Relaxed surfaces of SrN (C2/m)

Miller indices refer to the conventional cell with roughly a = 13.5 Å, b = 3.8 Å, c = 6.7 Å, beta = 94.2°. A slab's termination, or an adsorbate's site, needn't be the most stable one. Unless it was free, the lattice is the bulk crystal's, which may come from another functional.

A (11-1) slab (16 N and 16 Sr atoms), relaxed in r2SCAN+rVV10 with the first 12 atoms held:
32
Lattice="6.9565 0 0 1.4706 7.519 0 0 0 27.6883" pbc="T T F"
Sr 3.852 2.911 11.882
Sr 4.709 6.78 11.978
N 1.975 1.428 12.717
N 2.803 5.156 12.729
Sr 1.54 7.323 13.468
Sr 0.926 3.673 13.564
N 6.328 5.674 14.124
N 5.854 6.739 14.534
Sr 2.828 1.22 15.094
Sr 3.685 5.09 15.19
N 1.78 3.465 15.941
N 2.422 7.257 15.929
N 6.595 1.724 7.86
N 6.212 2.799 8.068
Sr 4.463 4.706 8.426
Sr 4.126 0.904 8.854
N 3.117 3.062 9.546
N 3.88 6.801 9.593
Sr 1.111 1.477 10.182
Sr 1.909 5.364 10.351
N 7.372 7.397 10.845
N 5.393 0.928 11.274
Sr 7.451 5.676 16.642
Sr 6.783 1.954 16.715
N 5.302 3.98 17.336
N 4.772 5.021 17.762
Sr 3.303 7.056 18.314
Sr 2.592 3.399 18.371
N 0.574 1.822 19.05
N 1.313 5.585 19.061
Sr 6.537 3.991 19.735
Sr 6.176 0.156 20.167

A (310) slab (32 N and 32 Sr atoms), relaxed in r2SCAN+rVV10:
64
Lattice="8.7635 0 0 -0.7117 13.3205 0 0 0 27.1564" pbc="T T F"
Sr 0.4 6.078 7.751
Sr 0.044 12.738 7.751
N 0.939 1.416 8.831
N 0.582 8.077 8.832
Sr 7.594 2.554 9.147
Sr 7.238 9.214 9.148
N 4.788 2.55 9.234
N 4.431 9.211 9.235
Sr 2.24 3.341 9.456
N 5.062 3.694 9.509
Sr 1.884 10.002 9.457
N 4.706 10.355 9.51
N 0.01 4.762 9.818
N -0.346 11.423 9.819
Sr 6.401 5.725 10.497
Sr 6.045 12.385 10.497
Sr 1.094 0.362 10.976
Sr 0.738 7.022 10.977
N 7.5 1.364 11.478
N 7.144 8.024 11.478
N 2.316 2.416 11.983
Sr 5.207 2.419 12.007
N 1.96 9.076 11.984
Sr 4.851 9.08 12.007
N 2.685 3.56 12.316
Sr 8.567 3.556 12.33
N 2.329 10.221 12.316
Sr 8.211 10.217 12.331
N 6.269 4.659 12.806
N 5.913 11.319 12.806
Sr 3.945 5.554 13.408
Sr 3.589 12.214 13.408
Sr 7.389 0.331 13.748
Sr 7.033 6.991 13.748
N 5.066 1.226 14.35
N 4.71 7.886 14.351
N -0.114 2.324 14.84
Sr 2.767 2.329 14.826
N -0.47 8.985 14.841
Sr 2.411 8.989 14.826
Sr 6.128 3.466 15.149
Sr 5.772 10.126 15.15
N 0.255 3.469 15.173
N -0.101 10.129 15.173
N 3.835 4.521 15.678
N 3.479 11.181 15.679
Sr 1.477 5.523 16.18
Sr 1.121 12.184 16.18
Sr 4.934 0.16 16.659
Sr 4.578 6.821 16.66
N 2.561 1.122 17.338
N 2.205 7.783 17.338
N 6.273 2.19 17.647
N 5.916 8.851 17.647
Sr 0.331 2.544 17.7
Sr -0.025 9.204 17.7
N 6.547 3.334 17.921
N 6.191 9.995 17.923
Sr 3.741 3.331 18.009
Sr 3.384 9.991 18.009
N 1.633 4.468 18.325
N 1.276 11.129 18.325
Sr 1.815 6.468 19.405
Sr 1.459 13.128 19.406

A (112) slab (40 N and 40 Sr atoms), relaxed in r2SCAN+rVV10:
80
Lattice="11.2939 0 0 -4.6916 12.2434 0 0 0 27.7084" pbc="T T F"
Sr 5.535 1.794 7.82
Sr -2.455 7.91 7.817
N 6.144 4.417 8.642
N 3.447 2.121 8.745
N 6.754 8.247 8.743
N -1.85 10.518 8.657
Sr 0.598 5.897 8.874
Sr 3.897 12.016 8.871
Sr 1.102 2.214 9.015
Sr 4.409 8.336 9.011
N 6.71 3.82 9.471
N -1.244 9.938 9.47
N 6.419 0.352 9.671
N -1.574 6.475 9.673
Sr 3.775 4.029 10.213
Sr 7.081 10.154 10.211
Sr 3.858 0.4 10.368
Sr 7.162 6.523 10.366
N 1.243 4.274 10.6
N 4.545 10.395 10.599
N 1.108 0.582 10.938
N 4.41 6.704 10.935
Sr 6.791 2.005 11.405
Sr -1.2 8.126 11.408
Sr -1.079 4.585 11.497
Sr 2.222 10.706 11.495
N 4.692 5.998 11.917
N -3.302 12.121 11.921
N 4.339 2.307 12.11
N 7.641 8.429 12.109
Sr 9.916 0.038 12.57
Sr 1.924 6.16 12.572
Sr 1.807 2.59 12.675
Sr 5.109 8.712 12.671
N 7.448 0.306 13.256
N -0.544 6.429 13.257
N -0.907 2.747 13.38
N 2.394 8.868 13.38
Sr 4.825 4.138 13.719
Sr -3.168 10.259 13.72
Sr 5.014 0.636 13.989
Sr 8.315 6.758 13.988
N -0.548 2.026 14.329
N 2.753 8.148 14.329
N 2.391 4.468 14.452
N 5.691 10.588 14.451
Sr 8.032 2.184 15.034
Sr 0.038 8.305 15.037
Sr -0.078 4.735 15.138
Sr 3.223 10.857 15.137
N 5.5 2.466 15.599
N -2.494 8.587 15.599
N 8.449 4.895 15.787
N 0.456 11.018 15.791
Sr 10.918 0.189 16.211
Sr 2.925 6.311 16.213
Sr 3.048 2.769 16.304
Sr 6.347 8.891 16.3
N 8.731 4.191 16.77
N 0.737 10.313 16.774
N 8.596 0.499 17.108
N 0.602 6.621 17.11
Sr 5.981 4.374 17.34
Sr -2.014 10.494 17.342
Sr 6.064 0.745 17.495
Sr -1.933 6.863 17.497
N 3.42 4.421 18.037
N 6.721 10.542 18.035
N 3.129 0.953 18.238
N 6.392 7.079 18.239
Sr 8.737 2.559 18.693
Sr 0.739 8.681 18.697
Sr 1.25 5 18.837
Sr 4.549 11.12 18.834
N 6.392 2.652 18.963
N -1.606 8.77 18.965
N 3.695 0.356 19.066
N 6.998 6.499 19.052
Sr 4.304 2.979 19.888
Sr 7.602 9.107 19.892
